Relaxed surfaces of RbTi4N2O3 (R-3m)

Miller indices refer to the conventional cell with roughly a = 3.0 Å, c = 40.9 Å. A slab's termination, or an adsorbate's site, needn't be the most stable one. Unless it was free, the lattice is the bulk crystal's, which may come from another functional.

A (0001) slab (4 N, 6 O, 2 Rb and 8 Ti atoms), relaxed in r2SCAN+rVV10 with the first 10 atoms held:
20
Lattice="3.0363 0 0 0 5.259 0 0 0 29.5502" pbc="T T F"
N 0 0 12.333
N 1.518 2.629 12.333
Ti 0 1.753 13.422
Ti 1.518 4.382 13.422
O 1.518 0.876 14.775
O 0 3.506 14.775
Ti 0 0 16.128
Ti 1.518 2.629 16.128
N 0 1.753 17.217
N 1.518 4.382 17.217
Rb 0 0.009 8.042
O 0 1.745 10.086
O 1.518 4.397 10.069
Ti 0 3.487 11.136
Ti 1.518 0.897 11.172
Ti 1.518 0.856 18.378
Ti 0 3.525 18.414
O 0 0.008 19.464
O 1.518 2.615 19.481
Rb 0 1.744 21.509

A (1 0 -1 10) slab (10 N, 15 O, 5 Rb and 20 Ti atoms), relaxed in r2SCAN+rVV10:
50
Lattice="3.0363 0 0 0 16.2219 0 0 0 25.5425" pbc="T T F"
Rb 1.518 6.108 7.56
O 0 8.767 7.925
N 0 11.491 8.246
Ti 1.518 10.046 8.3
N 0 1.121 8.402
O 0 14.436 8.458
O 0 3.975 8.603
Ti 1.518 12.854 8.55
Ti 1.518 2.527 8.693
Ti 1.518 16.013 8.661
O 1.518 9.944 10.206
Rb 0 7.565 10.329
Ti 0 11.427 10.42
Ti 0 1.15 10.582
N 1.518 12.826 10.559
Ti 0 14.209 10.646
N 1.518 2.584 10.668
Ti 0 4.039 10.691
O 1.518 15.806 10.692
O 1.518 5.421 10.81
O 0 11.373 12.521
Ti 1.518 12.783 12.625
Ti 1.518 2.615 12.691
N 0 14.226 12.743
O 0 1.007 12.771
N 0 4.01 12.8
Rb 1.518 9.118 12.771
Ti 1.518 5.453 12.917
Ti 1.518 15.621 12.852
O 0 6.864 13.021
O 1.518 12.816 14.732
O 1.518 2.431 14.851
Ti 0 4.028 14.896
Ti 0 14.198 14.852
N 1.518 15.652 14.875
Ti 0 0.864 14.96
N 1.518 5.41 14.983
Ti 0 6.81 15.123
Rb 0 10.671 15.213
O 1.518 8.293 15.336
Ti 1.518 15.709 16.849
Ti 1.518 2.224 16.881
O 0 14.262 16.94
Ti 1.518 5.383 16.992
N 0 0.893 17.14
O 0 3.8 17.085
Ti 1.518 8.19 17.242
N 0 6.745 17.297
O 0 9.469 17.618
Rb 1.518 12.128 17.983

A (10-14) slab (10 N, 15 O, 5 Rb and 20 Ti atoms), relaxed in r2SCAN+rVV10 with the first 26 atoms held:
50
Lattice="3.0363 0 0 0 14.0932 0 0 0 30.5269" pbc="T T F"
Ti 0 4.864 12.204
O 0 11.189 12.39
O 1.518 6.392 12.717
Rb 1.518 13.439 12.717
O 0 1.596 13.044
Ti 0 7.921 13.229
Ti 1.518 2.915 13.61
N 1.518 9.194 13.807
N 0 4.245 14.173
Ti 0 10.524 14.37
Ti 1.518 5.518 14.751
O 1.518 11.843 14.936
Rb 0 0 15.263
O 0 7.047 15.263
O 1.518 2.25 15.59
Ti 1.518 8.575 15.776
Ti 0 3.569 16.157
N 0 9.848 16.354
N 1.518 4.899 16.72
Ti 1.518 11.179 16.917
Ti 0 6.173 17.298
O 0 12.497 17.483
Rb 1.518 0.654 17.81
O 1.518 7.701 17.81
O 0 2.904 18.137
Ti 0 9.229 18.323
O 0 0.843 7.916
Ti 1.518 1.794 8.641
N 0 3.192 9.109
Rb 0 12.782 9.335
Ti 1.518 4.366 9.835
O 0 5.857 10.234
O 1.518 0.968 10.38
Ti 1.518 7.299 10.915
Ti 0 2.32 11.098
N 0 8.61 11.166
N 1.518 3.597 11.679
Ti 1.518 9.826 11.924
Ti 1.518 4.268 18.603
N 1.518 10.497 18.848
N 0 5.483 19.36
Ti 0 11.773 19.429
Ti 1.518 6.794 19.612
O 1.518 13.125 20.147
O 0 8.236 20.293
Ti 1.518 9.727 20.692
Rb 0 1.311 21.192
N 0 10.901 21.418
Ti 1.518 12.299 21.886
O 0 13.25 22.611

A (10-17) slab (20 N, 30 O, 10 Rb and 40 Ti atoms), relaxed in r2SCAN+rVV10 with the first 34 atoms held:
100
Lattice="3.0363 0 0 0 29.9313 0 0 0 27.8918" pbc="T T F"
Ti 0 1.513 11.82
Ti 1.518 16.478 11.82
N 1.518 2.919 12.149
N 0 17.885 12.149
Ti 0 4.273 12.502
Ti 1.518 19.238 12.502
O 1.518 5.866 12.747
O 0 20.831 12.747
Ti 0 7.459 12.992
Ti 1.518 22.425 12.992
N 1.518 8.812 13.344
N 0 23.778 13.344
Ti 0 10.219 13.673
Ti 1.518 25.185 13.673
O 0 1.195 13.885
Rb 0 13.888 13.946
O 1.518 16.161 13.885
Rb 1.518 28.853 13.946
O 1.518 11.615 14.007
O 0 26.58 14.007
Ti 1.518 2.591 14.219
Ti 0 17.556 14.219
N 0 3.997 14.547
N 1.518 18.963 14.547
Ti 1.518 5.351 14.9
Ti 0 20.316 14.9
O 0 6.944 15.145
O 1.518 21.909 15.145
Ti 1.518 8.537 15.39
Ti 0 23.503 15.39
N 0 9.89 15.743
N 1.518 24.856 15.743
Ti 1.518 11.297 16.071
Ti 0 26.263 16.071
Rb 1.518 26.793 8.239
Rb 0 11.777 8.286
O 0 19.082 8.273
Ti 0 5.438 8.534
N 1.518 6.784 8.482
Ti 1.518 20.37 8.526
N 0 21.791 8.516
Ti 0 8.114 9.036
O 1.518 14.109 9.03
O 0 29.128 9.009
Ti 1.518 23.116 9.051
O 1.518 9.535 9.199
O 0 24.54 9.196
Ti 1.518 0.434 9.553
Ti 0 15.354 9.571
N 0 1.859 9.7
N 1.518 16.767 9.712
Ti 0 18.102 9.994
Ti 1.518 3.197 10.064
O 1.518 19.835 10.448
O 0 4.814 10.459
Ti 1.518 6.355 10.607
Ti 0 21.398 10.643
N 0 7.77 10.987
N 1.518 22.776 10.994
Ti 1.518 9.201 11.289
Rb 1.518 12.672 11.322
Ti 0 24.186 11.287
Rb 0 27.654 11.294
O 1.518 0.082 11.441
O 0 15.032 11.455
O 0 10.526 11.606
O 1.518 25.513 11.628
O 1.518 2.262 16.264
O 0 17.249 16.286
O 0 12.743 16.437
O 1.518 27.693 16.451
Rb 0 0.122 16.597
Ti 0 3.589 16.604
Rb 1.518 15.104 16.569
Ti 1.518 18.575 16.603
N 1.518 4.999 16.898
N 0 20.005 16.904
Ti 0 6.377 17.249
Ti 1.518 21.421 17.285
O 1.518 7.94 17.443
O 0 22.961 17.433
Ti 1.518 24.578 17.828
Ti 0 9.674 17.898
N 1.518 11.008 18.179
N 0 25.917 18.192
Ti 0 12.421 18.321
Ti 1.518 27.341 18.339
O 0 3.235 18.696
O 1.518 18.24 18.693
Ti 1.518 4.659 18.841
O 1.518 13.666 18.861
Ti 0 19.661 18.856
O 0 28.579 18.883
N 0 5.985 19.376
Ti 1.518 7.406 19.366
N 1.518 20.991 19.41
Ti 0 22.338 19.358
O 0 8.693 19.619
Rb 0 15.998 19.606
Rb 1.518 0.982 19.652

A (10-11) slab (8 N, 12 O, 4 Rb and 16 Ti atoms), relaxed in r2SCAN+rVV10 with the first 17 atoms held:
40
Lattice="3.0363 0 0 -1.5181 13.6783 0 0 0 27.5399" pbc="T T F"
O 1.518 11.697 11.718
Ti 1.518 8.329 11.934
N 1.518 4.542 12.177
Rb 1.518 0.168 12.458
N 0 9.473 12.739
Ti 0 5.686 12.982
O 0 2.318 13.198
Ti 1.518 10.675 13.54
O 1.518 7.092 13.77
Ti 1.518 3.509 14
O 0 11.865 14.342
Ti 0 8.498 14.558
N 0 4.711 14.801
Rb 0 0.337 15.082
N 1.518 9.642 15.363
Ti 1.518 5.854 15.606
O 1.518 2.487 15.822
O 0 2.252 8.058
Ti 1.518 3.108 8.923
O 1.518 6.963 8.939
Rb 1.518 13.621 9.1
N 0 4.38 9.605
Ti 0 8.1 9.596
N 1.518 9.433 10.055
Ti 1.518 5.535 10.287
O 1.518 2.091 10.533
Ti 0 10.45 11.025
O 0 6.933 11.24
Ti 0 3.344 11.462
Ti 0 10.826 16.099
O 0 7.258 16.272
Ti 0 3.732 16.523
O 1.518 12.053 17.045
Ti 1.518 8.592 17.154
N 1.518 4.778 17.494
Ti 0 6.052 17.908
N 0 9.701 17.94
Rb 1.518 0.466 18.456
Ti 1.518 10.983 18.639
O 0 11.82 19.501
